Relaxed structures: amorphous SiO2/HfO2 with an oxide layer of 75% Ta and 25% W

Each slab has the added oxide between SiO2 below and HfO2 above. Learned potentials melted, quenched and relaxed it. DFT then relaxed only its middle, for up to 12 steps.

A slab (Hf24O117Si24Ta6W2), relaxed in r2SCAN:
173
Lattice="10.5 0 0 0 10.5 0 0 0 30" pbc="T T F"
O 9.397 2.346 5.141
O 8.346 4.826 5.148
O 0.727 4.237 5.175
Si 9.644 3.925 5.543
O 1.41 1.772 5.611
O 10.32 10.194 5.632
O 3.377 3.662 5.819
O 6.551 6.678 5.755
Si 10.37 1.303 5.927
Si 1.814 3.294 6.021
O 2.364 9.515 6.136
Si 7.235 5.285 6.265
O 6.019 4.172 6.41
O 4.699 8.564 6.36
Si 0.819 9.331 6.587
O 4.219 6.012 6.68
Si 5.361 7.169 6.747
Si 4.443 4.417 6.802
O 0.429 7.787 6.915
O 9.6 4.135 7.13
Si 3.451 9.07 7.264
O 9.992 1.498 7.509
O 1.483 3.366 7.619
O 7.773 5.666 7.774
O 2.749 7.837 8.102
O 0.869 9.965 8.087
Si 0.24 4.218 8.249
O 4.112 3.984 8.327
Si 1.226 7.245 8.264
O 5.928 7.349 8.275
O 4.053 10.207 8.267
O 0.948 5.666 8.36
Si 10.428 0.563 8.762
Si 7.323 6.814 8.834
O 8.536 7.844 8.848
O 5.197 1.828 9.383
O 9.335 10.122 9.477
Si 4.396 0.451 9.619
O 0.53 7.872 9.588
Si 4.735 3.353 9.728
O 10.124 3.907 9.684
Si 9.583 8.549 9.827
O 0.564 1.415 9.976
O 6.065 4.162 10.134
O 2.978 0.868 10.198
O 6.988 6.534 10.379
O 5.097 9.995 10.717
O 8.419 2.202 10.786
Si 1.642 0.86 11.038
Si 9.302 3.548 11.01
O 3.813 3.35 11.1
Si 6.785 5.164 11.178
O 9.343 8.392 11.422
O 8.293 4.694 11.475
O 1.294 9.84 11.483
O 7.575 10.266 11.725
Si 8.164 1.264 12.07
O 1.969 1.81 12.311
O 10.266 3.324 12.284
Si 4.701 10.035 12.286
Si 8.878 9.573 12.42
O 5.952 5.374 12.53
O 3.499 8.967 12.524
O 9.605 0.573 12.585
Si 3.579 2.701 12.609
O 4.325 1.139 12.687
Si 1.908 8.915 12.669
O 1.236 7.435 12.791
O 7.339 1.933 13.252
O 5.761 9.784 13.43
O 4.913 3.223 13.634
O 2.524 3.674 13.576
Ta 0.81 2.959 13.816
O 9.009 8.879 13.875
Si 5.561 4.708 13.96
O 9.417 6.094 14.051
O 1.407 9.477 14.109
Ta 10.391 7.618 14.192
Hf 5.915 1.038 14.395
O 4.409 5.697 14.611
O 6.87 4.612 14.91
O 1.068 1.517 15.001
O 10.348 3.885 15.125
O 4.16 0.81 15.451
O 7.134 10.243 15.571
Hf 8.622 5.134 15.669
O 5.481 8.172 15.746
Hf 2.311 10.404 15.696
O 0.326 7.503 15.955
Ta 4.166 6.796 16.133
O 6.302 2.033 16.231
O 7.966 7.133 16.291
O 3.023 8.563 16.32
O 9.161 1.845 16.559
W 6.981 8.546 16.782
Ta 7.68 0.953 17.126
O 2.583 1.573 17.108
Hf 0.618 2.245 17.084
O 0.997 9.991 17.107
O 5.274 5.911 17.226
O 2.554 6.31 17.166
Ta 4.509 1.665 17.337
O 1.462 3.995 17.526
O 9 4.763 17.532
Hf 1.431 8.106 17.608
O 8.305 9.662 17.579
O 5.631 10.487 17.613
O 4.861 3.405 17.869
O 6.293 8.163 18.389
O 0.489 6.57 18.744
Ta 1.938 5.162 18.849
O 0.174 1.776 18.875
O 7.22 1.425 18.973
Hf 5.354 5.009 19.144
O 4.14 1.132 19.178
O 3.782 6.341 19.25
O 7.188 5.835 19.341
Hf 9.28 5.393 19.445
O 2.471 8.444 19.453
Hf 5.835 10.224 19.65
O 3.194 4.034 19.817
O 0.583 4.391 20.02
O 8.767 3.699 20.392
O 7.424 9.332 20.373
O 5.683 3.584 20.529
W 3.516 7.548 20.644
Hf 0.11 2.443 20.696
Hf 3.83 2.379 20.733
Hf 7.148 7.458 20.742
O 4.69 8.991 20.721
Hf 7.342 2.392 20.78
O 5.307 6.495 21.134
O 8.89 6.58 21.099
O 5.594 1.115 21.221
O 1.979 1.652 21.16
O 2.166 6.498 21.248
O 9.015 1.292 21.251
O 0.212 2.446 22.859
O 3.718 2.442 22.857
O 7.218 2.444 22.857
O 0.211 7.697 22.871
O 3.717 7.694 22.869
O 7.219 7.696 22.87
O 0.22 5.17 23.064
O 3.72 5.168 23.06
O 7.222 5.169 23.062
O 0.219 10.418 23.057
O 3.72 10.415 23.054
O 7.221 10.416 23.057
Hf 1.97 1.031 23.34
Hf 5.471 1.03 23.34
Hf 8.969 1.034 23.343
Hf 1.97 6.283 23.354
Hf 5.472 6.282 23.354
Hf 8.97 6.287 23.357
Hf 0.22 3.695 24.446
Hf 3.72 3.693 24.443
Hf 7.221 3.693 24.445
Hf 3.72 8.949 24.449
Hf 7.22 8.948 24.451
Hf 0.219 8.95 24.453
O 1.969 2.401 24.811
O 5.47 2.399 24.812
O 8.968 2.401 24.817
O 1.967 7.654 24.824
O 5.469 7.653 24.826
O 8.967 7.654 24.832
O 1.974 4.841 24.877
O 5.47 4.84 24.875
O 8.972 4.842 24.878
O 1.971 10.096 24.871
O 5.469 10.096 24.872
O 8.97 10.097 24.874

A slab (Hf24O117Si24Ta6W2), relaxed in r2SCAN:
173
Lattice="10.5 0 0 0 10.5 0 0 0 30" pbc="T T F"
O 9.19 0.723 5.216
O 6.332 1.3 5.196
O 3.861 0.31 5.359
O 1.359 10.039 5.442
O 3.289 8.157 5.622
O 3.444 5.372 5.775
Si 7.74 1.018 5.97
Si 4.929 1.329 6.049
Si 2.856 9.693 6.005
Si 10.483 0.13 6.087
O 4.402 2.863 6.129
Si 3.821 6.833 6.402
O 5.456 6.79 6.419
Si 3.469 4.04 6.725
O 7.414 4.981 6.688
O 1.947 3.514 6.774
O 8.003 7.577 6.785
O 7.447 10.14 6.752
O 9.841 3.925 6.923
O 0.426 1.409 6.957
O 7.867 2.301 6.956
O 9.927 9.384 6.961
Si 6.879 6.454 7.113
Si 0.567 2.962 7.349
Si 8.284 3.799 7.384
Si 8.409 9.022 7.39
O 5.157 0.792 7.583
O 3.045 9.826 7.635
O 3.082 6.84 7.88
O 3.98 4.497 8.23
O 5.314 8.679 8.403
Si 4.472 10.071 8.408
O 6.716 6.516 8.733
O 0.556 2.949 8.967
O 8.104 3.951 8.976
O 8.279 9.181 8.982
Si 3.445 5.827 9.1
Si 5.755 7.549 9.526
O 8.368 1.365 9.604
O 5.838 2.447 9.592
O 4.34 0.211 9.87
Si 7.438 2.715 9.87
O 3.107 2.61 10.028
O 4.597 6.529 9.971
O 1.63 0.607 10.093
Si 1.506 2.223 10.113
Si 8.619 10.325 10.098
Si 4.516 1.784 10.293
O 2.321 5.853 10.314
O 10.077 9.811 10.526
O 1.971 8.445 10.689
O 6.144 8.25 10.9
Si 1.12 9.822 10.919
O 7.471 3.211 11.379
O 7.683 10.244 11.392
O 0.755 2.636 11.489
Si 2.295 7.046 11.49
O 4.773 1.652 11.865
Si 6.833 9.079 12.108
O 1.053 6.738 12.512
O 1.192 10.017 12.51
O 3.531 7.143 12.579
O 7.813 8.02 12.824
Si 0.226 2.785 12.999
Si 7.609 3.319 12.971
O 5.846 9.874 13.097
O 9.187 3.084 13.215
O 7.102 4.745 13.496
Ta 5.162 1.115 13.634
O 6.776 2.11 13.697
O 1.065 4.006 13.656
O 3.364 0.001 13.923
O 0.499 1.48 13.864
O 3.956 2.62 14.066
Ta 0.684 5.78 14.103
O 9.412 5.814 14.095
Hf 7.519 6.601 14.097
Si 4.067 6.806 14.109
W 1.637 0.06 14.243
O 3.732 5.225 14.35
O 5.63 7.048 14.278
O 1.116 9.074 15.04
Si 3.803 3.804 15.116
O 3.325 7.593 15.31
O 5.138 0.813 15.644
O 1.122 6.347 15.809
O 8.432 7.563 15.758
O 1.759 1.028 15.911
O 2.422 3.692 15.97
O 4.96 3.557 16.268
O 9.343 10.482 16.288
Ta 2.003 7.974 16.694
O 7.26 2.065 16.846
O 10.265 2.873 16.962
W 8.859 8.763 16.979
Ta 5.309 1.835 17.143
Ta 1.728 2.394 17.176
O 7.171 9.427 17.206
O 2.951 9.534 17.217
O 0.153 8.403 17.323
Ta 8.936 1.544 17.367
O 3.481 2.093 17.905
O 2.449 7.293 18.42
O 1.809 4.131 18.51
O 5.365 0.369 18.628
O 8.694 0.32 18.822
O 8.513 8.081 18.771
O 0.985 1.645 18.887
O 5.577 2.942 18.941
O 8.663 2.824 18.983
O 8.75 5.335 18.989
O 5.373 5.415 18.998
O 5.307 8.253 19.058
Hf 3.638 9.442 19.077
Hf 10.425 4.1 19.286
Hf 3.684 4.235 19.293
Hf 6.956 9.473 19.271
Hf 7.069 4.343 19.5
O 1.723 9.423 19.808
O 0.306 5.81 20.235
Hf 1.714 7.33 20.437
O 3.616 0.453 20.508
Hf 5.256 1.616 20.522
O 3.345 5.777 20.488
Hf 5.214 6.839 20.526
Hf 8.859 6.9 20.476
Hf 1.499 0.748 20.632
Hf 8.749 1.502 20.626
O 6.943 0.442 20.715
O 3.721 3.08 20.884
O 7.045 5.753 20.88
O 7.085 8.236 20.933
O 7.022 2.997 21.028
O 10.329 3.066 20.965
O 10.394 8.098 21.049
O 3.605 8.221 20.968
O 10.211 0.316 21.121
O 1.737 1.821 22.636
O 5.234 1.822 22.638
O 8.736 1.821 22.637
O 1.738 7.072 22.641
O 5.234 7.071 22.642
O 8.733 7.073 22.641
O 1.734 4.343 22.829
O 5.235 4.344 22.834
O 8.736 4.344 22.832
O 1.735 9.593 22.832
O 5.238 9.596 22.831
O 8.734 9.593 22.835
Hf 3.484 3.225 23.122
Hf 6.985 3.226 23.122
Hf 10.485 3.225 23.122
Hf 3.486 8.476 23.125
Hf 6.984 8.474 23.128
Hf 10.485 8.475 23.126
Hf 1.736 0.56 24.218
Hf 5.237 0.56 24.219
Hf 8.736 0.559 24.22
Hf 1.736 5.809 24.22
Hf 5.234 5.809 24.223
Hf 8.735 5.809 24.221
O 3.484 1.849 24.594
O 6.986 1.844 24.589
O 10.485 1.845 24.59
O 3.482 4.658 24.648
O 10.485 4.656 24.649
O 3.485 7.1 24.597
O 6.982 7.095 24.597
O 10.485 7.096 24.595
O 3.486 9.91 24.648
O 6.986 4.654 24.651
O 6.984 9.903 24.656
O 10.486 9.906 24.652

A slab (Hf24O117Si24Ta6W2), relaxed in r2SCAN:
173
Lattice="10.5 0 0 0 10.5 0 0 0 30" pbc="T T F"
O 3.067 4.83 5.209
O 5.625 4.54 5.329
O 4.667 7.1 5.277
O 2.52 8.545 5.404
O 5.421 1.825 5.589
O 1.335 2.779 5.618
Si 4.436 5.567 5.723
O 0.04 7.7 5.738
O 4.965 9.688 5.721
O 0.708 10.421 5.661
O 9.241 5.176 5.849
Si 4.02 8.399 6.013
O 3.071 0.876 6.11
O 7.597 3.036 6.088
Si 1.106 8.886 6.121
Si 1.522 1.25 6.224
Si 5.995 3.208 6.193
Si 2.011 4.146 6.251
Si 4.64 0.647 6.355
Si 10.241 6.297 6.516
O 1.077 5.396 6.705
Si 8.636 4.002 6.818
O 4.352 5.691 7.343
O 9.753 3.099 7.559
O 2.792 3.655 7.604
O 3.855 8.33 7.643
O 5.402 3.393 7.718
O 1.316 8.785 7.748
O 1.115 1.322 7.769
O 5.012 0.699 7.939
O 9.558 6.74 7.936
O 7.817 4.798 7.975
Si 4.153 4.334 8.202
Si 10.461 2.067 8.577
Si 2.661 8.774 8.665
Si 8.626 5.834 8.904
O 9.551 0.939 9.341
O 2.988 10.193 9.318
Si 4.379 0.509 9.428
O 0.609 3.015 9.73
O 4.168 4.7 9.747
O 7.437 6.621 9.653
O 2.484 7.687 9.842
O 9.68 5.336 10.009
O 3.94 1.859 10.211
O 5.419 10.167 10.335
Si 9.276 0.765 10.94
O 7.81 0.161 11.169
Si 7.104 6.657 11.233
Si 0.4 3.075 11.339
Si 4.376 5.004 11.324
Si 2.279 7.343 11.408
Si 10.015 5.842 11.53
O 6.712 8.188 11.51
Si 6.491 9.776 11.464
O 9.518 2.236 11.595
O 5.863 5.65 11.592
O 0.688 6.984 11.624
Si 3.365 2.169 11.721
O 3.233 6.074 11.775
O 10.325 10.328 11.775
O 1.775 2.432 11.901
O 8.505 6.303 12.022
O 4.161 3.567 12.073
O 0.177 4.479 12.11
O 2.784 8.633 12.28
O 3.569 0.766 12.553
O 6.005 10.082 12.981
Si 2.967 9.924 13.262
Si 10.447 10.276 13.404
O 9.629 8.984 13.907
O 1.491 10.231 13.867
O 9.787 1.105 14.104
O 9.937 6.36 14.202
O 7.23 7.964 14.552
O 3.905 9.525 14.566
O 3.978 2.857 14.657
Ta 6.103 9.548 14.81
O 6.758 2.468 14.938
W 9.022 7.555 15.021
O 7.532 0.054 15.278
Ta 8.569 1.779 15.376
O 8.99 3.611 15.63
W 5.177 2.7 15.847
O 5.106 0.782 16.033
O 5.654 4.568 16.222
O 8.601 6.288 16.394
O 9.962 8.453 16.394
O 5.478 8.695 16.459
O 0.873 3.486 16.64
Hf 3.659 9.936 16.712
Ta 9.892 4.851 16.803
O 0.781 6.161 16.797
O 2.428 0.921 16.956
O 9.101 1.229 17.021
O 2.371 8.463 17.249
O 3.658 3.376 17.298
Ta 0.728 7.826 17.722
Ta 1.985 2.585 17.759
O 5.882 2.617 17.878
Ta 5.467 4.639 18.098
O 5.036 6.603 18.423
Hf 6.146 8.437 18.391
O 9.827 4.664 18.608
O 4.558 9.897 18.587
O 7.279 10.201 18.696
O 0.581 1.458 18.81
Hf 9.21 0.477 18.903
O 0.028 9.307 18.86
O 7.093 4.695 18.972
O 7.771 7.514 18.974
Hf 6.092 1.305 19.443
O 1.774 3.53 19.525
O 0.708 6.926 19.471
O 8.027 1.988 19.645
O 4.176 4.651 19.578
O 3.946 1.516 19.819
Hf 0.518 5.007 20.362
Hf 4.2 6.574 20.41
O 5.551 8.251 20.397
O 2.849 8.172 20.484
Hf 7.846 3.785 20.634
Hf 3.991 9.903 20.602
Hf 0.823 1.854 20.797
O 5.975 2.927 20.842
Hf 0.663 8.846 20.773
O 9.879 0.311 20.945
Hf 3.886 3.189 20.927
O 9.885 3.263 20.855
Hf 7.697 7.338 20.894
O 2.079 0.038 21.128
O 9.005 5.603 21.101
O 5.752 0.242 21.182
O 2.401 5.561 21.195
O 5.993 5.881 21.248
O 9.413 8.156 21.266
O 2.309 2.577 21.859
O 0.614 4.202 22.823
O 4.111 4.201 22.824
O 7.611 4.202 22.823
O 0.613 9.453 22.821
O 4.111 9.451 22.822
O 7.612 9.452 22.82
O 0.614 1.479 23.016
O 4.113 1.479 23.017
O 7.612 1.478 23.015
O 0.613 6.729 23.017
O 4.113 6.727 23.019
O 7.614 6.728 23.015
Hf 2.362 0.366 23.306
Hf 5.862 0.365 23.305
Hf 9.363 0.366 23.304
Hf 2.362 5.615 23.308
Hf 5.862 5.614 23.308
Hf 9.363 5.615 23.307
Hf 0.613 2.951 24.405
Hf 4.113 2.95 24.407
Hf 7.613 2.95 24.406
Hf 0.613 8.202 24.406
Hf 4.114 8.201 24.407
Hf 7.613 8.201 24.403
O 2.364 1.803 24.83
O 5.863 1.805 24.83
O 9.362 1.803 24.829
O 2.36 4.245 24.783
O 5.862 4.247 24.782
O 9.362 4.244 24.779
O 2.363 7.054 24.832
O 5.864 7.056 24.829
O 9.363 7.054 24.831
O 2.361 9.496 24.78
O 5.863 9.496 24.779
O 9.361 9.495 24.777

A slab (Hf24O117Si24Ta6W2), relaxed in r2SCAN:
173
Lattice="10.5 0 0 0 10.5 0 0 0 30" pbc="T T F"
O 4.816 9.271 5.214
O 5.303 1.534 5.34
O 2.946 6.941 5.437
O 7.318 10.379 5.425
O 1.127 8.597 5.528
O 5.71 4.229 5.641
Si 5.718 0.02 5.787
O 1.994 0.681 5.857
O 5.503 6.865 5.922
Si 4.252 7.87 5.93
O 0.053 6.23 6.004
O 7.854 5.862 6.14
Si 1.434 7.113 6.123
O 9.991 10.393 6.131
Si 5.011 2.874 6.222
O 3.381 3.003 6.188
O 0.699 2.908 6.297
Si 8.499 0.38 6.437
O 8.59 2.023 6.415
Si 6.28 5.552 6.428
Si 1.025 9.971 6.356
Si 2.096 2.129 6.613
Si 9.253 5.872 6.972
Si 9.8 2.844 7.144
O 5.594 0.103 7.411
O 3.852 8.416 7.396
O 9.397 4.352 7.511
O 1.685 7.072 7.742
O 5.571 2.79 7.767
O 1.512 9.627 7.886
O 8.112 10.235 7.88
O 6.005 5.307 8.029
O 2.183 1.842 8.218
O 9.069 6.907 8.235
Si 2.499 8.381 8.278
O 10.091 1.973 8.481
Si 6.66 10.375 8.592
Si 5.738 3.947 8.905
Si 0.969 1.645 9.316
O 6.169 9.102 9.389
O 6.986 1.158 9.55
O 7.005 3.701 9.836
Si 9.121 7.071 9.843
O 4.476 4.019 9.919
O 2.793 8.245 9.87
O 0.757 0.252 10.117
O 10.079 8.335 10.163
O 1.365 2.72 10.447
O 9.69 5.662 10.406
Si 7.61 2.342 10.471
O 7.662 7.321 10.523
O 9.13 2.938 10.734
Si 6.412 8.324 10.775
Si 10.356 9.715 10.986
O 3.188 5.875 11.14
O 5.046 7.542 11.09
Si 3.441 7.468 11.157
Si 9.438 4.409 11.387
Si 4.075 4.546 11.403
O 8.952 10.426 11.361
O 7.116 1.918 11.946
Si 1.493 3.157 11.98
O 6.603 9.377 11.972
O 3.031 3.593 12.201
O 0.315 4.248 12.257
O 5.421 4.656 12.333
O 8.166 4.779 12.313
O 0.583 9.306 12.37
O 2.813 7.979 12.572
Ta 7.7 0.298 12.806
O 1.202 1.979 13.081
Si 6.794 5.088 13.07
O 6.679 6.685 13.311
O 9.123 1.08 13.838
Ta 1.545 8.551 13.882
O 6.175 0.818 13.998
O 4.857 8.776 14.129
O 7.932 9.19 14.088
O 0.387 7.172 14.409
W 6.434 8.176 14.407
O 7.053 4.373 14.543
Ta 0.323 1.441 14.636
O 0.872 10.202 14.774
O 9.531 5.18 15.471
O 2.53 8.423 15.526
O 4.184 2.132 15.629
Ta 5.814 1.049 15.786
O 9.556 2.628 15.78
O 1.557 2.214 15.936
W 8.253 3.838 15.885
Si 10.355 6.549 15.851
O 6.538 7.224 15.941
O 6.435 9.725 16.107
O 7.052 2.359 16.251
O 9.303 7.506 16.571
O 1.147 6.39 16.861
Ta 2.991 1.88 17.111
Hf 7.659 8.451 17.225
O 4.686 0.644 17.417
O 1.993 0.192 17.477
O 7.944 4.483 17.513
Hf 2.164 8.218 17.455
O 8.806 10.057 17.472
O 2.771 3.514 18.189
O 2.95 6.757 18.704
O 0.701 8.902 18.711
O 7.417 6.948 18.755
O 10.367 4.003 18.888
O 6.75 9.361 18.949
Hf 1.585 5.188 18.985
O 3.383 9.219 18.963
O 6.823 1.41 19.113
Hf 8.504 0.202 19.245
O 10.454 1.078 19.198
Hf 8.744 5.436 19.225
O 10.434 6.471 19.176
O 3.272 1.29 19.264
Ta 1.652 0.065 19.449
Hf 5.106 0.083 19.369
O 5.115 3.818 20.26
Hf 10.364 2.716 20.49
O 8.393 3.921 20.473
Hf 3.498 7.789 20.522
Hf 0.027 7.946 20.539
Hf 6.852 7.898 20.509
O 8.818 9.115 20.453
Hf 6.747 2.759 20.599
Hf 3.422 2.86 20.554
O 1.737 3.982 20.619
O 5.124 9.137 20.793
O 5.187 6.667 20.939
O 1.673 9.273 20.908
O 1.584 1.437 21.001
O 5.102 1.364 21.031
O 8.673 1.473 21.008
O 1.728 6.63 20.974
O 8.609 6.605 21.011
O 3.404 2.555 22.642
O 6.9 2.551 22.644
O 10.405 2.55 22.649
O 3.406 7.804 22.65
O 6.902 7.801 22.653
O 10.402 7.8 22.653
O 3.4 0.029 22.848
O 6.903 0.023 22.843
O 10.402 0.025 22.84
O 3.399 5.278 22.845
O 6.901 5.277 22.844
O 10.405 5.274 22.844
Hf 1.651 1.141 23.129
Hf 5.153 1.139 23.131
Hf 8.651 1.14 23.13
Hf 1.652 6.389 23.137
Hf 5.151 6.391 23.138
Hf 8.654 6.39 23.135
Hf 3.401 3.802 24.23
Hf 6.9 3.803 24.228
Hf 10.402 3.804 24.231
Hf 3.401 9.055 24.234
Hf 6.903 9.052 24.235
Hf 10.402 9.057 24.232
O 1.659 2.508 24.603
O 5.153 2.508 24.602
O 8.645 2.512 24.6
O 1.658 7.761 24.607
O 5.152 7.758 24.612
O 8.654 7.76 24.608
O 1.65 4.948 24.663
O 5.148 4.949 24.658
O 8.653 4.951 24.655
O 1.647 10.202 24.657
O 5.153 10.198 24.656
O 8.653 10.202 24.656

A slab (Hf24O117Si24Ta6W2), relaxed in r2SCAN:
173
Lattice="10.5 0 0 0 10.5 0 0 0 30" pbc="T T F"
O 3.835 1.949 5.273
O 5.42 7.312 5.272
O 7.179 9.641 5.433
O 4.566 9.791 5.355
O 4.214 4.76 5.52
O 2.009 0.063 5.707
O 2.869 7.014 5.811
O 0.617 8.298 5.763
Si 5.799 8.831 5.838
O 9.753 10.49 5.765
Si 3.579 0.453 5.916
O 0.619 5.64 5.899
Si 4.319 6.324 6.015
O 7.817 1.751 6.122
Si 3.627 3.347 6.119
Si 8.202 0.136 6.245
O 2.006 3.444 6.297
Si 0.658 9.84 6.261
O 9.778 3.491 6.407
Si 1.352 7.005 6.359
Si 0.667 4.243 6.729
Si 8.435 2.931 7.107
O 5.976 8.555 7.431
O 3.978 0.544 7.494
O 4.425 3.103 7.515
O 7.401 4.099 7.63
O 4.625 6.351 7.618
O 8.092 10.269 7.84
O 0.725 9.852 7.87
O 1.272 7.04 7.993
O 0.771 4.534 8.328
Si 4.677 1.736 8.353
Si 5.634 7.336 8.444
O 8.822 2.155 8.474
O 6.238 1.427 8.677
Si 7.788 0.97 8.888
O 6.863 6.361 8.894
Si 7.012 4.768 9.12
Si 1.068 5.915 9.116
Si 1.235 9.838 9.431
O 2.865 9.727 9.542
O 4.806 7.799 9.689
O 3.887 1.913 9.759
O 5.655 4.434 10.009
O 2.434 6.037 9.964
O 8.207 4.335 10.097
O 10.328 6.245 10.104
O 0.72 0.683 10.199
O 0.661 8.616 10.29
O 7.871 0.357 10.388
Si 4.053 9.03 10.394
O 5.308 10.03 10.614
O 10.05 2.878 11.119
Si 0.164 7.384 11.226
Si 3.571 2.112 11.316
Si 0.609 1.724 11.435
Si 2.811 6.676 11.425
Si 6.718 10.262 11.375
Si 8.877 3.897 11.498
O 2.024 2.504 11.562
Si 5.161 4.654 11.565
O 3.375 8.212 11.611
O 3.942 5.659 11.875
O 4.582 3.186 12.002
O 9.513 7.996 12.112
O 7.107 8.874 12.109
O 1.368 6.806 12.17
O 3.784 0.807 12.26
O 9.234 5.268 12.348
O 6.441 0.88 12.509
O 7.905 3.297 12.65
O 6.281 5.208 12.572
O 0.161 1.001 12.865
Si 8.284 8.307 13.076
Ta 7.858 5.035 13.687
Ta 5.007 0.881 13.752
O 7.895 6.98 13.907
O 8.774 9.568 14.02
Ta 10.168 0.227 14.529
O 3.583 5.004 14.528
O 3.651 10.304 14.514
O 1.226 9.84 14.841
O 6.136 10.23 14.808
O 4.775 2.409 14.87
O 9.066 4.159 14.943
O 6.268 4.793 15.331
W 4.626 4.136 15.536
O 9.917 1.657 15.72
O 10.361 6.7 15.678
Ta 2.778 9.805 16.086
O 9.88 9.253 16.46
Ta 9.692 3.481 16.594
Ta 6.329 9.786 16.64
O 4.489 9.231 16.691
O 2.482 0.842 17.03
W 0.005 7.723 17.016
O 1.897 8.237 16.998
O 7.295 8.293 16.99
O 7.228 0.881 17.085
O 0.799 4.217 17.058
O 3.829 4.167 17.187
O 8.402 4.69 17.294
O 9.272 7.132 18.354
O 9.238 2.561 18.456
Hf 2.339 4.705 18.587
O 1.091 6.416 18.71
O 3.603 6.428 18.791
O 6.168 9.806 18.789
O 6.434 2.879 18.904
O 1.588 2.796 19.049
Hf 7.542 4.561 19
O 6.528 6.297 18.968
O 0.933 9.722 18.977
O 3.469 9.718 18.987
O 8.688 9.876 18.993
Hf 2.225 0.852 19.088
Hf 7.691 1.133 19.056
Hf 7.587 8.16 19.092
Hf 2.441 8.031 19.28
O 3.847 4.346 20.062
O 3.869 1.279 20.222
O 9.116 4.648 20.218
Hf 10.415 2.869 20.286
Hf 4.974 6.277 20.323
Hf 5.104 2.849 20.448
Hf 10.289 6.379 20.356
Hf 4.947 9.816 20.389
Hf 10.076 9.863 20.449
O 9.117 1.251 20.601
O 3.863 8.008 20.736
O 9.033 7.998 20.66
O 1.086 1.034 20.835
O 6.376 1.026 20.799
O 1.092 4.674 20.759
O 6.334 8.137 20.785
O 6.304 4.592 20.886
O 1.123 7.989 20.856
O 5.195 2.839 22.495
O 10.45 2.823 22.496
O 5.199 6.329 22.495
O 10.454 6.326 22.497
O 5.197 9.827 22.488
O 10.447 9.832 22.491
O 2.474 2.833 22.695
O 7.723 2.833 22.69
O 2.477 6.33 22.691
O 7.729 6.327 22.684
O 2.474 9.832 22.683
O 7.721 9.828 22.694
Hf 1.359 1.081 22.977
Hf 6.611 1.081 22.977
Hf 1.361 4.581 22.982
Hf 6.608 4.581 22.98
Hf 1.361 8.081 22.975
Hf 6.61 8.076 22.976
Hf 3.945 2.832 24.081
Hf 9.195 2.828 24.078
Hf 3.946 6.331 24.08
Hf 9.194 6.327 24.078
Hf 3.945 9.83 24.071
Hf 9.197 9.828 24.076
O 5.237 1.082 24.443
O 5.239 8.081 24.447
O 10.488 8.083 24.444
O 2.798 1.079 24.502
O 8.048 1.081 24.504
O 10.488 1.076 24.45
O 2.797 4.584 24.512
O 5.239 4.584 24.455
O 8.047 4.581 24.506
O 10.488 4.576 24.452
O 2.798 8.085 24.502
O 8.048 8.074 24.504
